Relaxed structures: In0.8125Ga0.1875As/In0.5625Ga0.4375As on In0.5625Ga0.4375As(001)

Each layer is strained to the substrate's lattice, and an alloy is one quasirandom cell.

Bulk In0.8125Ga0.1875As, strained in its (001) plane (In0.8125Ga0.1875As), relaxed in r2SCAN+rVV10:
{"group": "C2", "cell": {"a": 11.792, "b": 11.792, "c": 12.238, "beta": 90.0}, "sites": [["As", "4c", 0.1138, 0.6247, 0.8751], ["As", "4c", 0.1191, 0.6193, 0.3674], ["As", "4c", 0.1194, 0.3809, 0.1323], ["As", "4c", 0.1198, 0.3821, 0.6348], ["As", "4c", 0.1199, 0.8679, 0.1152], ["As", "4c", 0.1251, 0.1255, 0.8773], ["As", "4c", 0.1256, 0.8745, 0.6227], ["As", "4c", 0.1259, 0.1251, 0.375], ["Ga", "2a", 0, 0.7448, 0], ["Ga", "4c", 0.0001, 0.5024, 0.2474], ["In", "2a", 0, 0.255, 0], ["In", "2b", 0, 0.2552, 0.5], ["In", "2b", 0, 0.7453, 0.5], ["In", "4c", 0.0006, 0.9973, 0.2476], ["In", "4c", 0.2453, 0.5003, 0.5004], ["In", "4c", 0.2459, 0.4997, 0], ["In", "4c", 0.2478, 0.7497, 0.752], ["In", "4c", 0.248, 0.7503, 0.2474]]}

A superlattice of the two layers (48 As, 16 Ga and 32 In atoms), relaxed in r2SCAN:
96
Lattice="8.3382 0 0 0 8.3382 0 0 0 36.0382" pbc="T T T"
Ga 4.21 4.212 0.769
In 8.304 4.207 0.766
In 4.204 8.303 0.778
In 8.29 8.292 0.768
As 2.185 4.175 2.163
As 2.085 0.001 2.282
As 6.16 4.28 2.293
As 6.237 8.217 2.414
In 2.127 2.126 3.792
In 6.218 2.115 3.801
In 2.116 6.218 3.799
Ga 6.209 6.209 3.836
As 8.245 6.234 5.23
As 0.007 2.088 5.307
As 4.25 6.157 5.349
As 4.17 2.18 5.424
Ga 4.186 4.183 6.847
In 8.328 4.182 6.845
In 8.322 8.312 6.846
In 4.182 8.32 6.855
As 2.185 4.181 8.295
As 6.157 4.169 8.316
As 6.244 0 8.438
As 2.091 8.331 8.414
In 2.126 2.126 9.946
In 2.124 6.216 9.942
In 6.215 6.213 9.946
In 6.218 2.126 9.95
As 8.332 2.093 11.479
As 0 6.241 11.457
As 4.181 2.186 11.595
As 4.169 6.155 11.574
Ga 4.183 4.185 13.047
In 8.32 4.181 13.044
In 4.183 8.327 13.041
In 8.312 8.323 13.045
As 2.183 4.168 14.472
As 6.154 4.248 14.547
As 2.091 0.008 14.58
As 6.232 8.245 14.657
In 2.131 2.122 16.102
In 6.212 2.111 16.095
In 2.12 6.222 16.088
Ga 6.207 6.213 16.055
As 8.219 6.24 17.467
As 0.001 2.081 17.601
As 4.282 6.169 17.604
As 4.175 2.176 17.738
Ga 4.215 4.213 19.117
In 8.301 4.204 19.093
In 8.29 8.288 19.115
In 4.209 8.302 19.155
As 2.176 4.277 20.506
As 6.17 4.174 20.626
As 2.071 8.228 20.661
As 6.26 0.004 20.782
In 2.095 2.136 22.043
Ga 2.098 6.195 22.033
Ga 6.237 2.143 22.069
Ga 6.239 6.204 22.054
As 0.001 6.149 23.396
As 4.166 6.164 23.417
As 4.27 2.181 23.526
As 8.234 2.19 23.503
Ga 4.202 4.209 24.916
Ga 8.304 4.207 24.911
In 4.203 8.306 24.934
In 8.297 8.303 24.933
As 2.084 4.176 26.228
As 6.254 4.275 26.343
As 2.091 0.01 26.438
As 6.239 8.235 26.553
In 6.239 2.146 27.917
In 2.107 2.158 27.911
In 2.105 6.196 27.905
Ga 6.242 6.194 27.908
As 8.235 6.233 29.332
As 4.279 6.137 29.407
As 0.006 2.09 29.451
As 4.172 2.205 29.527
In 4.205 8.305 30.914
Ga 4.213 4.209 30.952
In 8.308 4.2 30.96
In 8.296 8.293 30.958
As 2.188 4.272 32.366
As 6.162 4.172 32.475
As 2.106 8.23 32.463
As 6.223 0.004 32.574
In 2.121 2.114 33.879
Ga 6.21 2.12 33.891
Ga 2.128 6.217 33.864
Ga 6.217 6.225 33.877
As 0.003 6.239 35.165
As 8.228 2.089 35.281
As 4.173 6.166 35.289
As 4.275 2.18 35.403
